Relaxed structures from a DFT study of the aqueous equilibrium [Ti(H3SiO4)(OH)(H2O)4]²⁺ ⇌ [Ti(H3SiO4)(OH)2(H2O)3]⁺ + H⁺; ligand, in any protonation state: silicate

They can include metastable forms and fragments. Learned potentials proposed many of the starting structures.

A dissolved species (12 H, 9 O, 1 Si and 1 Ti atoms, charge +2, singlet), relaxed in B3LYP-D4 in a continuum of water:
23
pbc="F F F"
Ti -0.505 -0.73 -0.416
O 0.145 0.867 -0.896
Si 0.931 2.27 -0.577
O -0.003 3.571 -0.846
O 1.352 2.071 0.999
O 2.193 2.507 -1.57
O 0.487 -0.424 1.408
O -1.027 -2.554 0.601
O -1.45 -1.224 -1.83
O 1.146 -1.815 -0.979
O -2.175 0.002 0.543
H -0.831 3.68 -0.353
H 1.869 2.734 1.481
H 2.917 1.863 -1.593
H 0.319 -0.879 2.248
H 0.877 0.468 1.577
H -1.647 -2.5 1.349
H -0.31 -3.148 0.882
H -2 -2.01 -1.995
H 1.87 -1.97 -0.346
H 1.046 -2.618 -1.52
H -2.15 0.2 1.495
H -3.055 -0.36 0.338

A dissolved species (12 H, 9 O, 1 Si and 1 Ti atoms, charge +2, singlet), relaxed in B3LYP-D4 in a continuum of water:
23
pbc="F F F"
Ti 0.302 0.167 -1.623
O -0.108 0.73 0.797
Si -0.425 -0.38 1.975
O -0.758 0.256 3.421
O -1.726 -1.182 1.401
O 0.861 -1.393 1.93
O 1.735 1.617 -1.346
O -1.401 -0.926 -1.279
O -1.036 1.783 -1.852
O 1.47 -1.248 -0.71
O 0.608 -0.23 -3.152
H -0.605 1.565 0.787
H -0.09 0.729 3.943
H -2.082 -1.971 1.84
H 1.617 -1.278 2.528
H 2.528 1.684 -1.906
H 1.956 1.962 -0.464
H -1.703 -1.136 -0.357
H -1.637 -1.67 -1.859
H -1.901 1.748 -1.408
H -0.703 2.691 -1.751
H 1.411 -1.445 0.261
H 1.688 -2.072 -1.177

A dissolved species (12 H, 9 O, 1 Si and 1 Ti atoms, charge +2, singlet), relaxed in B3LYP-D4 in a continuum of water:
23
pbc="F F F"
Ti -0.711 -0.351 -0.58
O 0.409 -0.987 0.662
Si 1.571 -0.792 1.803
O 1.017 -1.104 3.299
O 2.789 -1.851 1.631
O 2.008 0.775 1.573
O -2.011 0.525 0.756
O 0.474 -0.793 -2.201
O -1.777 0.848 -2.014
O 0.389 1.435 -0.453
O -1.805 -1.712 -0.874
H 0.286 -0.579 3.657
H 3.319 -1.854 0.82
H 2.679 1.21 2.122
H -1.882 1.451 1.027
H -2.969 0.367 0.684
H 0.1 -1.242 -2.979
H 1.13 -0.147 -2.518
H -2.308 1.596 -1.69
H -1.294 1.172 -2.793
H 0.112 2.315 -0.752
H 1.055 1.516 0.273
H -2.582 -1.799 -1.455

A dissolved species (12 H, 9 O, 1 Si and 1 Ti atoms, charge +2, singlet), relaxed in B3LYP-D4 in a continuum of water:
23
pbc="F F F"
Ti -0.712 -0.411 -0.534
O 0.453 -0.912 0.728
Si 1.661 -0.614 1.796
O 1.224 -0.953 3.323
O 2.948 -1.575 1.555
O 1.964 0.979 1.529
O -2.115 0.345 0.768
O 0.535 -0.764 -2.135
O -1.875 0.652 -2
O 0.206 1.467 -0.427
O -1.65 -1.885 -0.827
H 0.472 -0.49 3.723
H 3.417 -1.547 0.708
H 2.661 1.456 2.005
H -2.077 1.279 1.037
H -3.052 0.101 0.672
H 0.217 -1.275 -2.901
H 1.108 -0.052 -2.469
H -2.43 1.393 -1.7
H -1.431 0.954 -2.811
H 0.916 1.618 0.242
H -0.05 2.301 -0.85
H -2.391 -2.065 -1.432

A dissolved species (14 H, 10 O, 1 Si and 1 Ti atoms, charge +2, singlet), relaxed in B3LYP-D4 in a continuum of water:
26
pbc="F F F"
Ti 0.865 -0.349 0.184
O 0.174 1.301 0.227
Si -1.055 2.368 0.036
O -1.38 3.194 1.394
O -2.267 1.362 -0.441
O -0.697 3.534 -1.035
O 1.058 -2.429 -0.063
O 1.859 -0.325 -1.684
O 2.542 0.115 0.68
O 0.855 -0.886 2.232
O -1.248 -0.97 0.95
O -0.584 -0.627 -1.631
H -0.448 3.299 -1.942
H -1.661 2.719 2.192
H -3.155 1.701 -0.636
H 2.809 -0.524 -1.727
H -1.947 -0.369 0.627
H 1.683 -1.136 2.674
H 0.637 -3.04 0.565
H 0.986 -2.829 -0.947
H -1.375 -0.058 -1.551
H -1.512 -1.855 0.646
H -0.927 -1.533 -1.699
H 1.42 -0.696 -2.468
H 3.238 -0.551 0.819
H 0.128 -1.417 2.596

A dissolved species with 12 outer waters (36 H, 21 O, 1 Si and 1 Ti atoms, charge +2, singlet), relaxed in B3LYP-D4 in a continuum of water:
59
pbc="F F F"
Ti -0.282 -1.23 0.118
O 0.657 -2.055 1.444
Si 1.767 -2.011 2.64
O 1.057 -2.199 4.089
O 2.837 -3.248 2.55
O 2.507 -0.562 2.437
O -1.62 -0.315 1.373
O 1.002 -1.689 -1.418
O -1.121 0.145 -1.316
O 0.981 0.413 0.478
O -1.389 -2.505 -0.358
H 0.129 -1.848 4.169
H 3.5 -3.23 1.844
H 3.215 -0.243 3.061
H -1.471 0.642 1.612
H -2.607 -0.431 1.16
H 0.58 -2.144 -2.198
H 1.55 -0.947 -1.799
H -1.174 1.111 -1.067
H -0.771 0.127 -2.248
H 1.215 1.196 -0.093
H 1.679 0.278 1.163
H -1.979 -2.755 -1.146
O -0.286 -2.588 -3.608
H -0.298 -1.664 -3.955
H 0.161 -3.125 -4.279
O 3.181 4.371 -0.097
H 3.041 5.26 -0.462
H 3.109 4.49 0.864
O -4.127 -0.682 0.806
H -4.707 0.008 1.164
H -4.169 -0.582 -0.176
O 4.407 0.243 4.123
H 4.119 0.959 4.711
H 5.192 0.594 3.673
O 1.498 2.472 -1.108
H 0.572 2.798 -1.099
H 2.068 3.188 -0.734
O -1.469 -1.288 4.062
H -1.565 -0.97 3.139
H -1.638 -0.509 4.613
O -0.185 0.104 -3.847
H -0.481 0.778 -4.477
H 0.763 0.293 -3.648
O -3.77 -0.498 -1.903
H -4.197 0.176 -2.453
H -2.85 -0.181 -1.75
O -2.782 -3.028 -2.48
H -3.255 -2.167 -2.505
H -1.997 -2.916 -3.064
O -1.208 2.738 -0.677
H -1.3 2.731 0.304
H -1.937 3.277 -1.02
O 2.226 0.359 -2.642
H 3.145 0.357 -2.949
H 2.09 1.198 -2.137
O -1.26 2.257 2.026
H -0.414 2.43 2.471
H -1.941 2.618 2.617

A dissolved species with 12 outer waters (36 H, 21 O, 1 Si and 1 Ti atoms, charge +2, singlet), relaxed in B3LYP-D4 in a continuum of water:
59
pbc="F F F"
Ti -0.266 -1.168 -0.557
O 0.728 -2.257 0.513
Si 1.494 -2.189 1.961
O 0.358 -1.857 3.111
O 2.184 -3.582 2.402
O 2.568 -0.967 1.781
O -1.183 -0.346 1.076
O 0.602 -1.591 -2.302
O -1.114 0.512 -1.554
O 1.272 0.244 -0.261
O -1.701 -2.184 -0.915
H -0.465 -1.482 2.743
H 3.082 -3.815 2.039
H 2.968 -0.491 2.565
H -0.818 0.489 1.508
H -2.19 -0.277 1.041
H 0.04 -1.967 -3.047
H 1.356 -1.046 -2.707
H -1.344 1.283 -0.955
H -0.564 0.913 -2.277
H 1.19 1.229 -0.355
H 1.896 0.032 0.475
H -2.512 -1.949 -1.394
O -4.246 2.927 -1.042
H -4.253 2.031 -1.45
H -4.364 3.546 -1.778
O -0.26 1.778 2.3
H 0.124 1.429 3.141
H 0.489 2.145 1.804
O 3.48 0.337 3.902
H 3.88 1.191 3.681
H 2.589 0.55 4.266
O 2.397 -0.124 -3.459
H 1.862 0.707 -3.439
H 3.186 0.062 -2.927
O -1.719 2.671 -0.101
H -2.642 2.885 -0.398
H -1.759 2.503 0.855
O -3.896 0.296 -1.835
H -4.308 -0.233 -2.533
H -2.928 0.268 -1.995
O -0.848 -2.595 -4.249
H -1.36 -1.915 -4.716
H -1.516 -3.209 -3.901
O 0.945 2.881 -0.685
H 0.009 3.058 -0.436
H 1.482 3.583 -0.289
O -3.788 -0.248 0.873
H -3.944 -0.085 -0.088
H -4.188 0.509 1.328
O 0.572 1.871 -3.19
H 0.811 2.44 -2.421
H 0.27 2.468 -3.891
O 0.81 0.537 4.519
H 0.622 -0.382 4.226
H 0.418 0.624 5.402
O 4.595 -4.234 1.441
H 4.617 -4.2 0.471
H 5.281 -3.606 1.721

A dissolved species (11 H, 9 O, 1 Si and 1 Ti atoms, charge +1, singlet), relaxed in B3LYP-D4 in a continuum of water:
22
pbc="F F F"
Ti 0.823 -0.574 -0.688
O -0.703 -1.177 0.139
Si -2.007 -0.699 0.977
O -1.362 0.315 2.109
O -3.135 0.032 0.05
O -2.838 -1.933 1.643
O -0.291 1.273 -1.163
O 2.07 -1.79 -0.159
O 1.142 0.579 1.122
O 0.531 -1.094 -2.396
O 2.445 0.69 -1.343
H -2.829 0.743 -0.535
H -2.398 -2.496 2.298
H 2.384 -1.821 0.76
H -1.931 0.822 2.709
H 1.586 1.441 1.079
H 0.322 0.693 1.661
H -0.355 1.525 -2.098
H -0.118 2.09 -0.668
H 2.297 1.645 -1.449
H 1.071 -0.854 -3.167
H 3.295 0.591 -0.882

A dissolved species (9 H, 8 O, 1 Si and 1 Ti atoms, charge +1, singlet), relaxed in B3LYP-D4 in a continuum of water:
19
pbc="F F F"
Ti -0.542 0.239 1.168
O 0.944 0.357 0.123
Si 1.753 0.047 -1.25
O 2.448 1.359 -1.924
O 2.942 -1.005 -0.894
O 0.574 -0.582 -2.218
O -1.496 -0.302 -0.579
O -0.033 -0.956 2.409
O -2.538 -0.103 1.894
O -0.687 1.925 1.781
H 1.887 2.062 -2.288
H 3.651 -1.175 -1.532
H 0.704 -0.736 -3.166
H -0.932 -0.517 -1.368
H -2.333 -0.792 -0.626
H 0.8 -1.455 2.35
H -2.894 -1.008 1.857
H -3.251 0.484 1.59
H -0.995 2.16 2.673

A dissolved species (11 H, 9 O, 1 Si and 1 Ti atoms, charge +1, singlet), relaxed in B3LYP-D4 in a continuum of water:
22
pbc="F F F"
Ti -1.533 -0.37 -0.144
O 2.106 -0.15 -1.335
Si 1.825 1.08 -0.273
O 0.719 0.407 0.755
O 1.106 2.366 -0.944
O 3.181 1.612 0.442
O -2.097 0.554 1.66
O -0.985 -2.065 1.102
O -1.304 1.242 -1.08
O -3.008 -0.926 -0.565
O -0.301 -1.388 -1.514
H 2.664 -0.011 -2.116
H 1.022 -0.15 1.488
H 0.144 2.175 -1.115
H 3.9 0.998 0.658
H -2.781 0.136 2.212
H -1.397 0.859 2.262
H -0.074 -2.189 1.415
H -1.563 -2.271 1.856
H -1.979 1.531 -1.713
H -0.286 -2.359 -1.481
H 0.64 -1.081 -1.572

A dissolved species (11 H, 9 O, 1 Si and 1 Ti atoms, charge +1, singlet), relaxed in B3LYP-D4 in a continuum of water:
22
pbc="F F F"
Ti -0.368 0.139 -1.185
O -1.146 -0.624 0.294
Si -1.012 -0.963 1.869
O -0.182 0.332 2.468
O -2.515 -1.106 2.483
O -0.235 -2.365 2.195
O -1.671 1.272 -1.767
O 0.994 1.189 -2.498
O 0.369 1.654 0.183
O 1.543 -0.751 -0.566
O -0.512 -1.2 -2.393
H 0.7 -2.448 1.951
H -2.64 -1.492 3.363
H 0.135 0.355 3.383
H 0.336 1.367 1.128
H -0.095 -1.229 -3.269
H 1.241 2.053 0.03
H 1.948 1.162 -2.318
H -1.889 2.08 -1.274
H 0.777 2.114 -2.703
H 1.983 -1.341 -1.199
H 2.238 -0.196 -0.176

A dissolved species with 12 outer waters (35 H, 21 O, 1 Si and 1 Ti atoms, charge +1, singlet), relaxed in B3LYP-D4 in a continuum of water:
58
pbc="F F F"
Ti 0.84 -0.984 -0.699
O -0.635 -1.777 0.082
Si -1.907 -1.724 1.078
O -1.769 -0.285 1.891
O -3.305 -1.753 0.215
O -1.905 -2.977 2.111
O -0.483 0.493 -1.547
O 2.184 -1.933 0.137
O 0.793 0.4 1.039
O 0.875 -1.802 -2.307
O 2.312 0.435 -1.291
H -3.251 -1.376 -0.707
H -2.271 -2.857 3.031
H 2.565 -1.588 0.977
H -2.415 -0.101 2.625
H 0.823 1.377 0.883
H -0.022 0.258 1.57
H -0.188 0.999 -2.361
H -0.961 1.122 -0.949
H 2.119 1.403 -1.422
H 1.349 -1.421 -3.082
H 3.201 0.383 -0.844
O 1.834 3.056 -1.669
H 1.358 3.245 -0.823
H 2.615 3.629 -1.681
O 0.376 1.826 -3.681
H 1.028 1.181 -4.027
H 0.913 2.438 -3.133
O 4.557 -2.381 -1.142
H 3.644 -2.323 -0.764
H 4.431 -2.36 -2.103
O -2.898 -0.781 -2.253
H -2.03 -0.337 -2.117
H -3.498 -0.076 -2.539
O 2.302 -0.211 -4.049
H 3.047 -0.404 -4.638
H 2.69 0.066 -3.195
O -2.97 -2.539 4.536
H -2.303 -2.475 5.236
H -3.29 -1.617 4.4
O 0.491 3.084 0.665
H 0.596 3.691 1.414
H -0.476 2.92 0.566
O -1.923 1.956 0.23
H -2.02 1.222 0.878
H -2.819 2.236 -0.01
O 4.716 0.149 -0.125
H 5.448 0.723 -0.397
H 4.889 -0.739 -0.527
O -3.759 -0.039 3.674
H -4.492 -0.159 3.015
H -3.96 0.765 4.176
O 3.267 -0.396 2.235
H 3.887 -0.089 1.54
H 2.432 0.069 2.029
O -5.451 -0.663 1.645
H -5.823 0.083 1.15
H -4.759 -1.042 1.054

A dissolved species with 12 outer waters (35 H, 21 O, 1 Si and 1 Ti atoms, charge +1, singlet), relaxed in B3LYP-D4 in a continuum of water:
58
pbc="F F F"
Ti 0.94 -0.953 -0.388
O -0.595 -1.673 0.326
Si -1.986 -1.25 1.062
O -1.659 0.001 2.076
O -3.095 -0.836 -0.072
O -2.572 -2.5 1.928
O -0.073 0.889 -0.771
O 2.122 -2.278 0.148
O 1.079 0.01 1.593
O 0.745 -1.365 -2.137
O 2.62 0.342 -0.778
H -2.816 -1.059 -1.007
H -1.963 -2.86 2.628
H 2.098 -2.513 1.101
H -1.964 0.931 1.902
H 1.596 0.861 1.616
H 0.169 0.201 1.92
H -0.56 1.054 -1.615
H 0.02 1.756 -0.306
H 2.697 1.121 -0.172
H 0.911 -0.756 -2.91
H 3.482 -0.146 -0.74
O -3.276 -3.368 -3.964
H -3.943 -3.848 -3.447
H -3.754 -3.059 -4.75
O 1.646 -2.369 2.936
H 2.361 -2.391 3.59
H 1.527 -1.423 2.701
O -0.011 3.306 0.483
H -0.872 3.169 0.952
H -0.153 4.045 -0.127
O -0.79 -3.4 3.74
H -0.971 -3.066 4.631
H 0.093 -3.026 3.499
O -2.371 2.543 1.578
H -2.984 2.397 0.806
H -2.884 3.014 2.252
O 0.982 0.345 -4.197
H 0.15 0.814 -3.957
H 1.689 0.991 -4.045
O 4.209 3.587 2.734
H 5.086 3.67 2.327
H 4.376 3.14 3.58
O -2.144 -1.342 -2.518
H -2.542 -2.073 -3.051
H -1.193 -1.556 -2.408
O -3.853 1.783 -0.527
H -3.627 0.833 -0.387
H -3.402 2.022 -1.352
O 4.612 -1.492 -0.653
H 3.83 -1.98 -0.296
H 5.236 -1.432 0.086
O -1.408 1.187 -3.116
H -1.888 0.326 -3.049
H -2.07 1.87 -3.299
O 2.425 2.246 1.144
H 3.065 2.732 1.717
H 1.651 2.831 0.984
